Relaxed structures: amorphous Nd0.5Zn0.5O0.91N0.23 on GaN

The learned potential PET-MAD made the insulator by melting and quenching. DFT then relaxed each cell, the stacks only partly.

A periodic stack with two interfaces, and hydrogen caps where the channel is cut (Ga120H18N134Nd28O58Zn28), relaxed in r2SCAN:
386
Lattice="9.5674 5.5237 0 -9.5674 5.5237 0 0 0 49.1491" pbc="T T T"
Ga 4.793 2.779 0.008
Ga 3.386 5.603 0.001
Ga 6.172 5.605 0.004
Ga -4.808 2.777 0.509
N 1.688 4.683 0.521
N 7.89 4.684 0.522
N 3.185 1.844 0.599
N 0.008 1.914 0.606
N -7.992 4.63 0.614
N -1.547 4.626 0.561
N -3.172 7.336 0.551
N -0.024 7.403 0.583
N -3.179 1.879 0.729
N -4.763 4.636 0.693
N 3.155 7.385 0.737
N 4.782 4.543 0.787
Ga -1.585 4.61 2.536
Ga 1.605 4.612 2.521
Ga 7.959 4.608 2.53
Ga -3.181 7.364 2.533
Ga -0.012 7.366 2.542
Ga 0.006 1.855 2.559
Ga 3.184 1.851 2.557
Ga -7.977 4.607 2.572
Ga -4.778 4.645 2.648
Ga -3.156 1.83 2.668
Ga 4.782 4.59 2.664
Ga 3.154 7.349 2.674
N 0 0 3.237
N -4.784 2.762 3.237
N -1.595 2.762 3.237
N 1.595 2.762 3.237
N 4.784 2.762 3.237
N -6.378 5.524 3.237
N -3.189 5.524 3.237
N 0 5.524 3.237
N 3.189 5.524 3.237
N 6.378 5.524 3.237
N -1.595 8.286 3.237
N 1.595 8.286 3.237
Ga 0 0 5.194
Ga -4.784 2.762 5.194
Ga -1.595 2.762 5.194
Ga 1.595 2.762 5.194
Ga 4.784 2.762 5.194
Ga -6.378 5.524 5.194
Ga -3.189 5.524 5.194
Ga 0 5.524 5.194
Ga 3.189 5.524 5.194
Ga 6.378 5.524 5.194
Ga -1.595 8.286 5.194
Ga 1.595 8.286 5.194
N -3.189 1.841 5.835
N 0 1.841 5.835
N 3.189 1.841 5.835
N -7.973 4.603 5.835
N -4.784 4.603 5.835
N -1.595 4.603 5.835
N 1.595 4.603 5.835
N 4.784 4.603 5.835
N 7.973 4.603 5.835
N -3.189 7.365 5.835
N 0 7.365 5.835
N 3.189 7.365 5.835
Ga -3.189 1.841 7.791
Ga 0 1.841 7.791
Ga 3.189 1.841 7.791
Ga -7.973 4.603 7.791
Ga -4.784 4.603 7.791
Ga -1.595 4.603 7.791
Ga 1.595 4.603 7.791
Ga 4.784 4.603 7.791
Ga 7.973 4.603 7.791
Ga -3.189 7.365 7.791
Ga 0 7.365 7.791
Ga 3.189 7.365 7.791
N 0 0 8.432
N -4.784 2.762 8.432
N -1.595 2.762 8.432
N 1.595 2.762 8.432
N 4.784 2.762 8.432
N -6.378 5.524 8.432
N -3.189 5.524 8.432
N 0 5.524 8.432
N 3.189 5.524 8.432
N 6.378 5.524 8.432
N -1.595 8.286 8.432
N 1.595 8.286 8.432
Ga 0 0 10.389
Ga -4.784 2.762 10.389
Ga -1.595 2.762 10.389
Ga 1.595 2.762 10.389
Ga 4.784 2.762 10.389
Ga -6.378 5.524 10.389
Ga -3.189 5.524 10.389
Ga 0 5.524 10.389
Ga 3.189 5.524 10.389
Ga 6.378 5.524 10.389
Ga -1.595 8.286 10.389
Ga 1.595 8.286 10.389
N -3.189 1.841 11.029
N 0 1.841 11.029
N 3.189 1.841 11.029
N -7.973 4.603 11.029
N -4.784 4.603 11.029
N -1.595 4.603 11.029
N 1.595 4.603 11.029
N 4.784 4.603 11.029
N 7.973 4.603 11.029
N -3.189 7.365 11.029
N 0 7.365 11.029
N 3.189 7.365 11.029
H -3.189 1.841 12.049
H 0 1.841 12.049
H 3.189 1.841 12.049
H -7.973 4.603 12.049
H -1.595 4.603 12.049
H 4.784 4.603 12.049
H -3.189 7.365 12.049
H 0 7.365 12.049
H 3.189 7.365 12.049
H -3.189 1.841 16.009
H 0 1.841 16.009
H 3.189 1.841 16.009
H -7.973 4.603 16.009
H -1.595 4.603 16.009
H 4.784 4.603 16.009
H -3.189 7.365 16.009
H 0 7.365 16.009
H 3.189 7.365 16.009
N -3.189 1.841 17.029
N 0 1.841 17.029
N 3.189 1.841 17.029
N -7.973 4.603 17.029
N -4.784 4.603 17.029
N -1.595 4.603 17.029
N 1.595 4.603 17.029
N 4.784 4.603 17.029
N 7.973 4.603 17.029
N -3.189 7.365 17.029
N 0 7.365 17.029
N 3.189 7.365 17.029
Ga 0 0 17.669
Ga -4.784 2.762 17.669
Ga -1.595 2.762 17.669
Ga 1.595 2.762 17.669
Ga 4.784 2.762 17.669
Ga -6.378 5.524 17.669
Ga -3.189 5.524 17.669
Ga 0 5.524 17.669
Ga 3.189 5.524 17.669
Ga 6.378 5.524 17.669
Ga -1.595 8.286 17.669
Ga 1.595 8.286 17.669
N 0 0 19.626
N -4.784 2.762 19.626
N -1.595 2.762 19.626
N 1.595 2.762 19.626
N 4.784 2.762 19.626
N -6.378 5.524 19.626
N -3.189 5.524 19.626
N 0 5.524 19.626
N 3.189 5.524 19.626
N 6.378 5.524 19.626
N -1.595 8.286 19.626
N 1.595 8.286 19.626
Ga -3.189 1.841 20.266
Ga 0 1.841 20.266
Ga 3.189 1.841 20.266
Ga -7.973 4.603 20.266
Ga -4.784 4.603 20.266
Ga -1.595 4.603 20.266
Ga 1.595 4.603 20.266
Ga 4.784 4.603 20.266
Ga 7.973 4.603 20.266
Ga -3.189 7.365 20.266
Ga 0 7.365 20.266
Ga 3.189 7.365 20.266
N -3.189 1.841 22.223
N 0 1.841 22.223
N 3.189 1.841 22.223
N -7.973 4.603 22.223
N -4.784 4.603 22.223
N -1.595 4.603 22.223
N 1.595 4.603 22.223
N 4.784 4.603 22.223
N 7.973 4.603 22.223
N -3.189 7.365 22.223
N 0 7.365 22.223
N 3.189 7.365 22.223
Ga 0 0 22.863
Ga -4.784 2.762 22.863
Ga -1.595 2.762 22.863
Ga 1.595 2.762 22.863
Ga 4.784 2.762 22.863
Ga -6.378 5.524 22.863
Ga -3.189 5.524 22.863
Ga 0 5.524 22.863
Ga 3.189 5.524 22.863
Ga 6.378 5.524 22.863
Ga -1.595 8.286 22.863
Ga 1.595 8.286 22.863
N 0 0 24.82
N -4.784 2.762 24.82
N -1.595 2.762 24.82
N 1.595 2.762 24.82
N 4.784 2.762 24.82
N -6.378 5.524 24.82
N -3.189 5.524 24.82
N 0 5.524 24.82
N 3.189 5.524 24.82
N 6.378 5.524 24.82
N -1.595 8.286 24.82
N 1.595 8.286 24.82
Ga 0.004 1.842 25.458
Ga -7.972 4.603 25.471
Ga -4.779 4.599 25.484
Ga -1.595 4.599 25.479
Ga 1.595 4.603 25.475
Ga 4.787 4.602 25.461
Ga 7.967 4.606 25.483
Ga -6.38 7.363 25.483
Ga -3.184 7.357 25.461
Ga -0.003 7.363 25.478
Ga 3.186 7.362 25.488
Ga 6.373 7.36 25.47
N 0.018 1.825 27.404
N -4.766 4.571 27.444
N -1.601 4.559 27.425
N 1.594 4.582 27.413
N 4.809 4.563 27.392
N -3.167 7.322 27.413
N 6.357 7.332 27.417
N -0.025 7.36 27.435
N 1.589 10.118 27.423
N 7.958 4.607 27.451
N -6.374 7.344 27.457
N 3.166 7.345 27.45
Ga -1.598 2.697 28.039
Ga -4.738 8.259 28.022
Ga 0 0.003 28.054
Ga 1.583 2.759 28.053
Ga -6.367 5.468 28.105
Ga -3.169 5.494 28.089
Ga -0.006 5.495 28.095
Ga 3.22 5.466 28.104
Ga 6.339 5.516 28.102
Ga 4.777 8.241 28.085
Ga -1.62 8.285 28.067
Ga 1.566 8.282 28.053
O -0.036 0.028 29.925
O -1.561 2.552 29.868
O -4.616 8.106 29.899
O 1.62 2.699 30.004
N 3.3 5.309 29.951
N -6.353 5.436 30.021
O -3.117 5.451 29.989
N -0.029 5.488 29.98
O 6.274 5.483 29.977
O 4.758 8.2 29.954
O -1.701 8.366 29.968
O 1.399 8.39 29.951
Zn -6.281 7.291 30.337
Zn -1.486 4.404 30.579
Zn 1.598 4.642 30.601
Zn 7.924 4.694 30.622
Zn -0.138 7.297 30.609
Zn -4.797 4.571 30.695
Zn -7.982 4.706 30.729
Zn 4.733 4.345 30.807
Nd 2.967 7.168 31.229
Nd 0.129 1.841 31.607
Nd -3.231 1.943 31.566
Nd -3.033 7.206 31.652
O -1.468 3.347 32.286
O -4.121 4.099 32.428
O 1.968 5.298 32.446
O -8.394 5.48 32.518
O 7.78 5.481 32.458
O -0.774 7.433 32.473
N 4.979 3.436 32.728
O 4.582 6.815 32.958
O 1.865 8.191 33.292
Zn 3.667 4.932 33.37
Zn 0.802 6.504 33.442
Zn 6.388 4.529 33.474
Nd -0.143 9.486 33.755
Nd -5.767 3.662 33.929
O -2.912 6.572 34.073
Zn 1.554 0.989 34.205
O 0.536 2.6 34.163
Nd -1.543 4.599 34.154
Zn -4.757 7.406 34.27
O -6.168 5.954 34.406
O 0.447 5.418 35.033
O -2.478 9.595 35.225
O 3.252 4.889 35.288
Zn 1.66 3.742 35.387
O -9.101 5.471 35.571
Zn -2.064 7.597 35.573
O -0.091 8.111 35.623
N -2.356 3.617 36.144
O -4.852 7.688 36.207
O 3.508 8.895 36.182
Nd 1.838 6.829 36.472
Nd -0.584 1.982 36.644
Nd 5.066 4.43 36.593
Nd -6.477 5.82 36.744
O 1.697 2.371 36.917
Zn -2.581 5.284 36.978
Nd -0.522 9.701 37.291
Nd -4.204 2.672 37.446
O 7.233 6.14 37.569
O 4.013 6.286 37.645
N -2.193 7.062 37.581
O -4.471 5.193 38.134
Zn -4.085 7.4 38.068
O 1.063 5.412 38.154
O -8.104 5.376 38.395
O 0.851 8.114 38.353
Zn -0.483 6.675 38.479
N 4.227 3.111 38.954
O -0.449 2.403 39.055
Zn 0.077 4.224 39.359
Nd 1.862 1.952 39.47
Nd 3.325 5.329 39.611
O -3.76 2.672 39.736
O -1.126 9.802 39.692
Nd 7.45 6.408 40.061
Nd -3.292 5.115 40.163
O -0.983 5.573 40.31
Nd 1.22 9.401 40.26
Zn 5.213 3.136 40.625
Zn -1.765 8.229 40.55
O 1.616 4.131 40.702
Zn 4.337 8.305 41.02
O 5.224 5.165 41.129
O 2.707 7.265 41.052
O -8.104 6.005 41.194
N -3.218 7.367 41.499
O -0.171 8.089 41.735
Nd 0.741 6.019 41.932
N -4.685 4.384 41.985
O -1.544 1.224 42.272
Zn -3.953 5.957 42.87
Nd 0.557 0.89 43.228
Nd 5.006 5.495 43.435
Zn -5.011 3.375 43.594
Nd -1.732 8.034 43.614
Zn -1.958 2.269 43.868
O 0.007 6.37 44.163
O 6.39 4.137 44.45
N -3.071 6.262 44.5
N 5.811 7.59 44.467
O -0.211 10.134 44.583
N -0.231 2.842 44.651
O -7.058 6.665 44.82
N 3.085 4.772 44.89
O 3.205 8.545 44.964
Zn 1.937 3.14 45.18
Nd -1.463 4.91 45.663
Nd 1.701 6.582 45.693
Nd -7.803 4.647 45.981
Nd -4.859 6.746 45.973
Nd 7.657 4.922 46.195
Zn -0.152 2.083 46.492
Nd -4.409 2.775 46.541
Zn 4.197 4.66 46.465
O 1.515 2.811 47.194
O -3.323 5.133 47.202
O 0.122 5.647 47.158
O -1.607 8.531 47.166
O 0.036 0.199 47.28
O -1.96 2.56 47.266
O 4.797 3.027 47.327
O -6.076 5.295 47.336
O 1.935 8.216 47.345
N 4.872 6.093 47.655
Ga 1.63 2.815 49.008
Ga -3.169 5.484 49.023
Ga 0.055 5.573 49.002
Ga -1.609 8.318 48.978
Ga -0.012 0.072 49.137
Ga -1.618 2.778 49.094
Ga -6.364 5.523 49.132
Ga 1.584 8.301 49.124

A periodic stack with two interfaces, and hydrogen caps where the channel is cut (Ga120H18N134Nd28O58Zn28), relaxed in r2SCAN:
386
Lattice="9.5674 5.5237 0 -9.5674 5.5237 0 0 0 49.9752" pbc="T T T"
Ga 6.445 5.447 0.047
Ga -3.169 5.54 0.032
Ga -4.751 8.242 0.012
Ga -1.541 8.208 0.033
Ga 4.788 8.196 0.123
N -0.008 1.851 0.581
N -7.933 4.595 0.58
N -4.768 4.562 0.603
N -1.569 4.62 0.633
N 1.645 4.553 0.607
N 4.793 4.583 0.621
N -6.343 7.296 0.611
N 0.059 7.304 0.625
N -1.506 10.077 0.639
N 3.171 7.311 0.651
N 6.426 7.318 0.662
N -3.162 7.368 0.679
Ga -3.174 1.837 2.601
Ga -0.008 1.846 2.56
Ga -7.964 4.603 2.56
Ga -4.787 4.605 2.58
Ga -1.588 4.603 2.581
Ga 1.604 4.601 2.568
Ga 4.776 4.605 2.578
Ga -6.375 7.352 2.575
Ga -3.187 7.369 2.612
Ga 0.013 7.354 2.579
Ga 3.178 7.351 2.592
Ga -1.58 10.121 2.597
N 0 0 3.237
N -4.784 2.762 3.237
N -1.595 2.762 3.237
N 1.595 2.762 3.237
N 4.784 2.762 3.237
N -6.378 5.524 3.237
N -3.189 5.524 3.237
N 0 5.524 3.237
N 3.189 5.524 3.237
N 6.378 5.524 3.237
N -1.595 8.286 3.237
N 1.595 8.286 3.237
Ga 0 0 5.194
Ga -4.784 2.762 5.194
Ga -1.595 2.762 5.194
Ga 1.595 2.762 5.194
Ga 4.784 2.762 5.194
Ga -6.378 5.524 5.194
Ga -3.189 5.524 5.194
Ga 0 5.524 5.194
Ga 3.189 5.524 5.194
Ga 6.378 5.524 5.194
Ga -1.595 8.286 5.194
Ga 1.595 8.286 5.194
N -3.189 1.841 5.835
N 0 1.841 5.835
N 3.189 1.841 5.835
N -7.973 4.603 5.835
N -4.784 4.603 5.835
N -1.595 4.603 5.835
N 1.595 4.603 5.835
N 4.784 4.603 5.835
N 7.973 4.603 5.835
N -3.189 7.365 5.835
N 0 7.365 5.835
N 3.189 7.365 5.835
Ga -3.189 1.841 7.792
Ga 0 1.841 7.792
Ga 3.189 1.841 7.792
Ga -7.973 4.603 7.792
Ga -4.784 4.603 7.792
Ga -1.595 4.603 7.792
Ga 1.595 4.603 7.792
Ga 4.784 4.603 7.792
Ga 7.973 4.603 7.792
Ga -3.189 7.365 7.792
Ga 0 7.365 7.792
Ga 3.189 7.365 7.792
N 0 0 8.432
N -4.784 2.762 8.432
N -1.595 2.762 8.432
N 1.595 2.762 8.432
N 4.784 2.762 8.432
N -6.378 5.524 8.432
N -3.189 5.524 8.432
N 0 5.524 8.432
N 3.189 5.524 8.432
N 6.378 5.524 8.432
N -1.595 8.286 8.432
N 1.595 8.286 8.432
Ga 0 0 10.389
Ga -4.784 2.762 10.389
Ga -1.595 2.762 10.389
Ga 1.595 2.762 10.389
Ga 4.784 2.762 10.389
Ga -6.378 5.524 10.389
Ga -3.189 5.524 10.389
Ga 0 5.524 10.389
Ga 3.189 5.524 10.389
Ga 6.378 5.524 10.389
Ga -1.595 8.286 10.389
Ga 1.595 8.286 10.389
N -3.189 1.841 11.029
N 0 1.841 11.029
N 3.189 1.841 11.029
N -7.973 4.603 11.029
N -4.784 4.603 11.029
N -1.595 4.603 11.029
N 1.595 4.603 11.029
N 4.784 4.603 11.029
N 7.973 4.603 11.029
N -3.189 7.365 11.029
N 0 7.365 11.029
N 3.189 7.365 11.029
H -3.189 1.841 12.049
H 0 1.841 12.049
H 3.189 1.841 12.049
H -7.973 4.603 12.049
H -1.595 4.603 12.049
H 4.784 4.603 12.049
H -3.189 7.365 12.049
H 0 7.365 12.049
H 3.189 7.365 12.049
H -3.189 1.841 16.009
H 0 1.841 16.009
H 3.189 1.841 16.009
H -7.973 4.603 16.009
H -1.595 4.603 16.009
H 4.784 4.603 16.009
H -3.189 7.365 16.009
H 0 7.365 16.009
H 3.189 7.365 16.009
N -3.189 1.841 17.029
N 0 1.841 17.029
N 3.189 1.841 17.029
N -7.973 4.603 17.029
N -4.784 4.603 17.029
N -1.595 4.603 17.029
N 1.595 4.603 17.029
N 4.784 4.603 17.029
N 7.973 4.603 17.029
N -3.189 7.365 17.029
N 0 7.365 17.029
N 3.189 7.365 17.029
Ga 0 0 17.669
Ga -4.784 2.762 17.669
Ga -1.595 2.762 17.669
Ga 1.595 2.762 17.669
Ga 4.784 2.762 17.669
Ga -6.378 5.524 17.669
Ga -3.189 5.524 17.669
Ga 0 5.524 17.669
Ga 3.189 5.524 17.669
Ga 6.378 5.524 17.669
Ga -1.595 8.286 17.669
Ga 1.595 8.286 17.669
N 0 0 19.626
N -4.784 2.762 19.626
N -1.595 2.762 19.626
N 1.595 2.762 19.626
N 4.784 2.762 19.626
N -6.378 5.524 19.626
N -3.189 5.524 19.626
N 0 5.524 19.626
N 3.189 5.524 19.626
N 6.378 5.524 19.626
N -1.595 8.286 19.626
N 1.595 8.286 19.626
Ga -3.189 1.841 20.266
Ga 0 1.841 20.266
Ga 3.189 1.841 20.266
Ga -7.973 4.603 20.266
Ga -4.784 4.603 20.266
Ga -1.595 4.603 20.266
Ga 1.595 4.603 20.266
Ga 4.784 4.603 20.266
Ga 7.973 4.603 20.266
Ga -3.189 7.365 20.266
Ga 0 7.365 20.266
Ga 3.189 7.365 20.266
N -3.189 1.841 22.223
N 0 1.841 22.223
N 3.189 1.841 22.223
N -7.973 4.603 22.223
N -4.784 4.603 22.223
N -1.595 4.603 22.223
N 1.595 4.603 22.223
N 4.784 4.603 22.223
N 7.973 4.603 22.223
N -3.189 7.365 22.223
N 0 7.365 22.223
N 3.189 7.365 22.223
Ga 0 0 22.863
Ga -4.784 2.762 22.863
Ga -1.595 2.762 22.863
Ga 1.595 2.762 22.863
Ga 4.784 2.762 22.863
Ga -6.378 5.524 22.863
Ga -3.189 5.524 22.863
Ga 0 5.524 22.863
Ga 3.189 5.524 22.863
Ga 6.378 5.524 22.863
Ga -1.595 8.286 22.863
Ga 1.595 8.286 22.863
N 0 0 24.82
N -4.784 2.762 24.82
N -1.595 2.762 24.82
N 1.595 2.762 24.82
N 4.784 2.762 24.82
N -6.378 5.524 24.82
N -3.189 5.524 24.82
N 0 5.524 24.82
N 3.189 5.524 24.82
N 6.378 5.524 24.82
N -1.595 8.286 24.82
N 1.595 8.286 24.82
Ga -3.167 7.359 25.397
Ga 0 7.387 25.444
Ga -0.007 1.84 25.516
Ga -3.181 1.853 25.525
Ga -4.803 4.605 25.492
Ga -1.622 4.59 25.459
Ga 1.613 4.598 25.467
Ga 4.779 4.649 25.457
Ga 7.971 4.623 25.489
Ga -6.404 7.338 25.451
Ga 3.189 7.376 25.527
Ga 1.583 10.131 25.531
N -3.186 7.417 27.324
N -4.844 4.645 27.42
N -1.68 4.648 27.443
N 1.574 4.636 27.443
N 7.927 4.661 27.415
N -6.39 7.352 27.422
N -0.053 7.385 27.414
N -3.165 1.891 27.486
N -0.001 1.877 27.453
N 4.719 4.67 27.452
N 3.175 7.405 27.49
N 1.53 10.129 27.491
Ga 4.773 2.803 27.617
Ga -0.053 5.529 27.762
Ga -3.292 5.606 28.047
Ga -1.635 8.365 28.047
Ga -4.766 2.829 28.115
Ga 1.585 2.784 28.132
Ga 1.534 8.277 28.149
Ga -0.062 0.035 28.171
Ga -1.565 2.812 28.227
Ga -6.448 5.503 28.245
Ga 3.119 5.583 28.25
Ga 6.354 5.571 28.159
O -3.601 6.045 29.807
O -1.857 8.452 29.838
O 1.958 2.779 29.888
O -4.569 2.999 29.94
O -1.084 3.15 29.95
O 6.128 5.544 29.963
O 9.248 5.627 29.978
O 1.236 8.078 29.964
O 2.982 5.701 30.062
N -6.476 5.495 30.151
Zn -4.702 4.712 30.811
Zn -2.112 6.853 30.768
Zn 2.263 9.436 30.782
Nd -5.59 7.605 30.885
Nd 4.57 6.734 31.302
Nd 0.397 1.787 31.359
Nd 7.64 4.615 31.423
Zn -1.559 4.076 31.605
Nd 1.125 6.634 31.828
N -1.175 5.871 32.062
O -3.592 8.39 32.309
O 2.968 8.516 32.396
O 2.508 2.092 32.486
O -4.684 5.62 32.572
O -1.445 2.552 32.745
O 6.097 5.792 32.834
O 0.299 10.699 32.924
O 3.049 5.748 33.101
Nd -6.896 5.524 33.392
Nd 4.774 4.188 33.826
Nd -2.892 6.403 33.753
O 0.559 7.711 33.893
Zn 0.025 9.476 34.509
Nd -2.764 1.917 34.575
Nd 2.69 7.459 34.667
O 2.931 1.695 35.263
O -6.849 4.288 35.363
O -3.048 4.662 35.406
O -3.575 8.095 35.362
O 5.564 5.46 35.526
Zn -4.889 4.35 35.872
O 4.793 7.943 35.928
O -1.28 2.228 36.282
Zn 6.837 4.204 36.307
N -0.697 9.855 36.281
O 2.353 5.834 36.448
Zn -5.039 7.511 36.421
Nd 1.684 3.468 36.462
Zn -7.26 5.753 36.529
Zn -0.41 0.643 36.795
O -5.404 5.584 37.482
Nd 4.412 6.2 37.487
O 1.28 1.33 37.712
O 3.638 3.298 37.66
Nd -2.159 3.99 37.653
O 0.135 4.483 37.791
Zn -1.17 9.423 38.232
N 6.688 4.939 38.282
Nd 0.797 6.759 38.28
Zn -5.724 3.998 38.583
O 2.813 7.871 38.714
O -4.023 2.965 39.182
O -2.172 5.578 39.291
Nd -6.354 7.152 39.338
Zn 5.337 4.038 39.421
Zn 0.345 3.81 39.729
N -0.57 8.301 39.677
O -1.319 2.862 39.787
Nd 6.843 6.615 39.998
Zn -2.341 7.393 40.013
O -4.273 7.777 40.037
O -6.608 4.909 40.248
O 1.138 5.648 40.18
N 4.464 5.661 40.168
O 1.942 3.05 40.7
Zn 2.88 4.813 40.855
Nd 3.822 7.798 40.953
Nd 0.677 9.799 41.044
Nd -2.7 4.419 41.174
O -3.451 2.126 41.964
O -2.281 6.774 42.034
Nd 0.157 6.495 42.066
Zn -6.392 5.436 42.205
O 1.832 8.228 42.172
N -0.711 4.267 42.513
O -8.114 6.195 42.489
O -0.873 9.782 42.824
O 2.304 5.113 42.851
Nd 1.115 2.999 43.002
N -5.083 4.34 42.966
Nd -2.646 8.438 43.541
Zn -9.271 5.428 43.983
Nd -2.993 1.879 44.091
Zn -1.39 5.039 44.104
Zn -4.087 5.435 44.176
Zn 3.099 9.119 44.201
O 5.681 5.184 44.25
O -0.689 1.531 44.585
N -0.849 7.034 44.614
Nd 3.518 5.374 44.694
Zn 0.402 8.339 44.906
O -4.329 7.203 44.956
N 1.497 9.831 45.17
N -2.737 4.389 45.275
O 3.939 7.622 45.357
O 2.052 3.447 45.489
Nd -5.998 7.368 46.588
Nd -0.148 2.105 46.774
Nd -1.484 6.252 46.86
Nd -4.238 4.167 47.016
Zn 1.652 10.005 47.118
Zn 3.158 7.305 47.245
Zn 1.725 4.434 47.326
Zn 4.891 4.632 47.673
Zn -1.404 9.892 47.653
Zn 6.548 7.075 47.773
N -1.881 3.011 47.944
O -6.277 5.42 47.914
N 3.217 5.471 47.863
O -9.458 5.546 48.002
O 1.693 2.591 48.101
O 4.777 2.768 48.137
O 0.137 5.266 48.065
N 6.579 5.275 48.074
O 1.764 8.336 48.076
O -3.291 5.758 48.189
O -1.374 8.114 48.16
O 4.794 7.899 48.26
Ga -6.337 5.479 49.844
Ga -1.618 2.821 49.857
Ga 0.058 5.464 49.927
Ga 3.199 5.505 49.851
Ga 1.617 8.258 49.911
Ga 1.64 2.707 49.961
Ga -9.512 5.535 49.95
